Relaxed structures from a DFT study of RuCp2 adsorbed on Ru(10-15)

They can include metastable forms and reference structures, such as a clean host or a free molecule. Learned potentials proposed many of the starting structures, and made any amorphous part.

A slab (C10H10Ru101), relaxed in rev-vdW-DF2 with the first 50 atoms held:
121
Lattice="14.2115 0 0 -6.4626 11.9131 0 0 0 25" pbc="T T F"
Ru 7.378 0.919 6
Ru 6.086 3.301 6
Ru 4.793 5.684 6
Ru 3.501 8.067 6
Ru 2.208 10.449 6
Ru 0.273 0.148 6.134
Ru -1.02 2.53 6.134
Ru -2.312 4.913 6.134
Ru -3.605 7.296 6.134
Ru -4.897 9.678 6.134
Ru 4.793 1.058 6.803
Ru 3.501 3.441 6.803
Ru 2.208 5.824 6.803
Ru 0.916 8.206 6.803
Ru -0.377 10.589 6.803
Ru 11.899 0.287 6.937
Ru 10.607 2.67 6.937
Ru 9.314 5.053 6.937
Ru 8.022 7.435 6.937
Ru 6.729 9.818 6.937
Ru 2.208 1.198 7.607
Ru 0.916 3.581 7.607
Ru -0.377 5.963 7.607
Ru -1.669 8.346 7.607
Ru -2.962 10.729 7.607
Ru 9.314 0.427 7.741
Ru 8.022 2.81 7.741
Ru 6.729 5.192 7.741
Ru 5.437 7.575 7.741
Ru 4.144 9.957 7.741
Ru -0.377 1.338 8.411
Ru -1.669 3.72 8.411
Ru -2.962 6.103 8.411
Ru -4.254 8.485 8.411
Ru -5.547 10.868 8.411
Ru 6.729 0.567 8.544
Ru 5.437 2.949 8.544
Ru 4.144 5.332 8.544
Ru 2.852 7.714 8.544
Ru 1.559 10.097 8.544
Ru 11.25 1.477 9.214
Ru 9.957 3.86 9.214
Ru 8.665 6.242 9.214
Ru 7.372 8.625 9.214
Ru 6.08 11.008 9.214
Ru 4.144 0.706 9.348
Ru 2.852 3.089 9.348
Ru 1.559 5.471 9.348
Ru 0.267 7.854 9.348
Ru -1.026 10.237 9.348
Ru 8.671 1.62 10.011
Ru 7.373 3.993 10.003
Ru 6.071 6.384 10.01
Ru 4.785 8.77 10.009
Ru 3.498 11.152 10.008
Ru 1.568 0.852 10.113
Ru 0.282 3.232 10.118
Ru -1.012 5.611 10.121
Ru -2.311 7.995 10.132
Ru -3.604 10.371 10.124
Ru 6.075 1.755 10.803
Ru 4.796 4.141 10.808
Ru 3.502 6.525 10.807
Ru 2.194 8.906 10.808
Ru 0.916 11.282 10.806
Ru 13.171 0.983 10.935
Ru 11.875 3.364 10.944
Ru 10.594 5.754 10.943
Ru 9.302 8.121 10.926
Ru 8.016 10.511 10.951
Ru 3.474 1.883 11.642
Ru 10.598 1.109 11.732
Ru 9.287 3.5 11.745
Ru 2.193 4.268 11.652
Ru 8.014 5.86 11.684
Ru 0.892 6.651 11.653
Ru 6.692 8.314 11.715
Ru -0.416 9.028 11.654
Ru 5.412 10.646 11.72
Ru -1.707 11.408 11.66
Ru 0.869 2.02 12.335
Ru -0.389 4.389 12.338
Ru -1.688 6.784 12.339
Ru -4.268 11.586 12.327
Ru -3.033 9.156 12.352
Ru 7.964 1.204 12.477
Ru 5.38 6.005 12.541
Ru 4.086 8.396 12.489
Ru 2.804 10.767 12.476
Ru 6.726 3.642 12.554
Ru 12.6 2.201 13.09
Ru 11.26 4.608 13.087
Ru 9.927 6.889 13.131
Ru 7.423 11.724 13.122
Ru 5.451 1.382 13.241
Ru 4.162 3.815 13.244
Ru 2.901 6.196 13.242
Ru 1.597 8.577 13.242
Ru 8.679 9.372 13.154
Ru 0.295 10.944 13.238
Ru 7.431 7.13 13.857
C 8.463 3.44 14.19
H 8.646 2.375 14.42
C 9.605 4.386 14.424
C 7.24 4.061 14.678
C 8.994 5.658 14.936
C 7.258 10.565 15.03
H 10.361 3.954 15.129
H 5.035 10.262 15.086
H 6.509 3.467 15.24
C 7.553 5.422 15.159
C 6.033 9.847 15.223
C 8.358 9.641 15.315
H 7.342 11.659 15.261
C 6.324 8.526 15.603
H 9.57 6.219 15.682
C 7.757 8.366 15.702
H -4.893 9.98 15.71
H 5.575 7.797 15.91
H 7.076 5.736 16.095
H 8.242 7.702 16.421

A slab (C10H10Ru101), relaxed in rev-vdW-DF2 with the first 50 atoms held:
121
Lattice="14.2115 0 0 -6.4626 11.9131 0 0 0 25" pbc="T T F"
Ru 7.378 0.919 6
Ru 6.086 3.301 6
Ru 4.793 5.684 6
Ru 3.501 8.067 6
Ru 2.208 10.449 6
Ru 0.273 0.148 6.134
Ru -1.02 2.53 6.134
Ru -2.312 4.913 6.134
Ru -3.605 7.296 6.134
Ru -4.897 9.678 6.134
Ru 4.793 1.058 6.803
Ru 3.501 3.441 6.803
Ru 2.208 5.824 6.803
Ru 0.916 8.206 6.803
Ru -0.377 10.589 6.803
Ru 11.899 0.287 6.937
Ru 10.607 2.67 6.937
Ru 9.314 5.053 6.937
Ru 8.022 7.435 6.937
Ru 6.729 9.818 6.937
Ru 2.208 1.198 7.607
Ru 0.916 3.581 7.607
Ru -0.377 5.963 7.607
Ru -1.669 8.346 7.607
Ru -2.962 10.729 7.607
Ru 9.314 0.427 7.741
Ru 8.022 2.81 7.741
Ru 6.729 5.192 7.741
Ru 5.437 7.575 7.741
Ru 4.144 9.957 7.741
Ru -0.377 1.338 8.411
Ru -1.669 3.72 8.411
Ru -2.962 6.103 8.411
Ru -4.254 8.485 8.411
Ru -5.547 10.868 8.411
Ru 6.729 0.567 8.544
Ru 5.437 2.949 8.544
Ru 4.144 5.332 8.544
Ru 2.852 7.714 8.544
Ru 1.559 10.097 8.544
Ru 11.25 1.477 9.214
Ru 9.957 3.86 9.214
Ru 8.665 6.242 9.214
Ru 7.372 8.625 9.214
Ru 6.08 11.008 9.214
Ru 4.144 0.706 9.348
Ru 2.852 3.089 9.348
Ru 1.559 5.471 9.348
Ru 0.267 7.854 9.348
Ru -1.026 10.237 9.348
Ru 8.672 1.622 10.007
Ru 7.384 3.99 10.01
Ru 6.077 6.381 10.014
Ru 4.783 8.771 10.036
Ru 3.499 11.153 10.013
Ru 1.573 0.855 10.121
Ru 0.282 3.235 10.114
Ru -1.018 5.613 10.117
Ru -2.318 7.994 10.125
Ru -3.602 10.379 10.127
Ru 6.079 1.755 10.799
Ru 4.784 4.147 10.794
Ru 3.5 6.523 10.794
Ru 2.192 8.913 10.783
Ru 0.904 11.292 10.793
Ru 13.171 0.978 10.938
Ru 11.88 3.356 10.939
Ru 10.594 5.75 10.942
Ru 9.307 8.134 10.927
Ru 8.01 10.502 10.947
Ru 2.186 4.269 11.641
Ru 0.866 6.626 11.613
Ru -0.421 9.028 11.632
Ru 10.581 1.112 11.75
Ru 3.476 1.894 11.657
Ru 9.299 3.485 11.732
Ru 8.047 5.803 11.702
Ru 6.671 8.327 11.718
Ru 5.418 10.664 11.725
Ru -1.698 11.413 11.654
Ru 0.866 2.015 12.336
Ru -0.429 4.396 12.334
Ru -1.675 6.767 12.328
Ru -2.988 9.175 12.325
Ru -4.284 11.59 12.327
Ru 7.971 1.247 12.472
Ru 6.682 3.614 12.484
Ru 5.426 5.989 12.537
Ru 2.794 10.809 12.462
Ru 4.093 8.437 12.577
Ru 12.584 2.196 13.088
Ru 11.312 4.576 13.087
Ru 9.958 6.949 13.149
Ru 7.428 11.752 13.086
Ru 5.485 1.429 13.236
Ru 4.205 3.81 13.231
Ru 1.499 8.565 13.236
Ru 8.666 9.312 13.157
Ru 0.277 10.979 13.223
Ru 2.855 6.178 13.259
Ru 7.389 7.039 13.764
C 4.48 8.036 14.805
C 3.751 9.261 14.785
H 4.211 10.247 14.873
H 5.558 7.999 14.985
C 3.565 6.933 15.146
C -3.77 7.909 15.123
C 2.355 8.976 15.145
C -4.506 9.187 15.129
C 2.246 7.535 15.291
H -2.695 7.842 15.288
H -4.026 10.146 15.322
C 9.51 6.865 15.437
C 8.334 8.894 15.442
H 3.894 6.075 15.739
C 8.19 7.454 15.674
H 1.74 9.691 15.695
H 9.785 5.865 15.771
H 1.407 7.038 15.778
H 7.613 9.632 15.794
H 7.486 7.037 16.402
